Relaxed structures: Fm-3m NaBr(100) on P4mm BaTiO3(100)

1 cell of NaBr(100) on 1 of BaTiO3(100), with [01-1] along [010]; the film is strained by −3.0% and −4.5% in the plane and +1.5% along its normal. The learned potential PET-MAD placed the film on the substrate, for up to three pairs of terminations. DFT then relaxed up to 6 Å on each side of the interface, with the rest of the substrate held and the rest of the film rigid, and the same atoms of each slab alone.

The interface (5 Ba, 7 Br, 7 Na, 15 O and 5 Ti atoms), relaxed in r2SCAN+rVV10:
39
Lattice="3.9762 0 0 0 4.0379 0 0 0 51.84" pbc="T T F"
O 1.981 1.968 6.73
Ba 0.01 0.02 6.775
O 3.968 1.98 8.641
Ti 2.004 2.074 8.623
O 1.986 3.969 8.633
Ba 0.004 0.014 10.68
O 1.986 1.972 10.67
O 0 1.974 12.641
Ti 1.988 2.087 12.641
O 1.988 3.953 12.641
Ba 0 0.013 14.629
O 1.988 1.974 14.629
O 0 1.974 16.617
Ti 1.988 2.087 16.617
O 1.988 3.953 16.617
Ba 0 0.013 18.605
O 1.988 1.974 18.605
O 0.038 1.973 20.591
Ti 1.93 2.097 20.586
O 2 3.945 20.59
Ba 3.953 0.015 22.612
O 2.012 1.965 22.578
Ti 1.904 2.107 24.512
O 0.066 1.955 24.566
O 2.012 3.918 24.567
Na 0.015 4.001 26.382
Br 2.034 1.94 27.165
Br 0.031 3.976 30.04
Na 2.019 1.958 30.178
Br 2.019 1.955 33.095
Na 0.031 3.974 33.095
Na 2.019 1.955 36.085
Br 0.031 3.974 36.085
Br 2.019 1.955 39.075
Na 0.031 3.974 39.075
Br 0.036 3.973 42.045
Na 2.026 1.956 42.088
Na 0.035 3.972 44.978
Br 2.023 1.952 45.135

The strained slab of Fm-3m NaBr(100) alone (7 Br and 7 Na atoms), relaxed in r2SCAN+rVV10:
14
Lattice="3.9762 0 0 0 4.0379 0 0 0 32" pbc="T T F"
Br 2.019 1.955 6.95
Na 0.032 3.974 7.113
Na 2.025 1.962 9.994
Br 0.034 3.98 10.038
Br 2.014 1.964 13.009
Na 0.026 3.983 13.009
Na 2.014 1.964 15.999
Br 0.026 3.983 15.999
Br 2.014 1.964 18.99
Na 0.026 3.983 18.99
Na 2.021 1.965 22.002
Br 0.031 3.982 21.959
Na 0.03 3.98 24.893
Br 2.018 1.96 25.05

The interface (5 Ba, 7 Br, 7 Na, 15 O and 5 Ti atoms), relaxed in r2SCAN+rVV10:
39
Lattice="3.9762 0 0 0 4.0379 0 0 0 53.76" pbc="T T F"
O 0.096 1.929 7.41
O 2.035 3.887 7.432
Ti 1.912 2.096 7.542
Ba 3.957 0.009 9.343
O 2.011 1.966 9.422
O 0.048 1.962 11.41
Ti 1.919 2.101 11.428
O 2.007 3.935 11.412
Ba 0 0.013 13.396
O 1.988 1.974 13.396
O 0 1.974 15.384
Ti 1.988 2.087 15.384
O 1.988 3.953 15.384
Ba 0 0.013 17.372
O 1.988 1.974 17.372
O 0 1.974 19.36
Ti 1.988 2.087 19.36
O 1.988 3.953 19.36
Ba 0 0.011 21.322
O 1.988 1.974 21.34
O 3.974 1.986 23.348
Ti 1.991 2.076 23.376
O 1.987 3.966 23.35
Ba 3.975 0.01 25.201
O 1.988 1.978 25.305
Na 1.99 1.991 27.961
Br 0.002 4.008 28.426
Br 1.989 1.986 31.297
Na 0.001 4.005 31.388
Na 1.991 1.982 34.335
Br 0.003 4 34.335
Br 1.991 1.982 37.325
Na 0.003 4 37.325
Na 1.991 1.982 40.315
Br 0.003 4 40.315
Br 1.995 1.98 43.285
Na 0.009 4.001 43.327
Na 1.995 1.979 46.218
Br 0.006 3.997 46.375
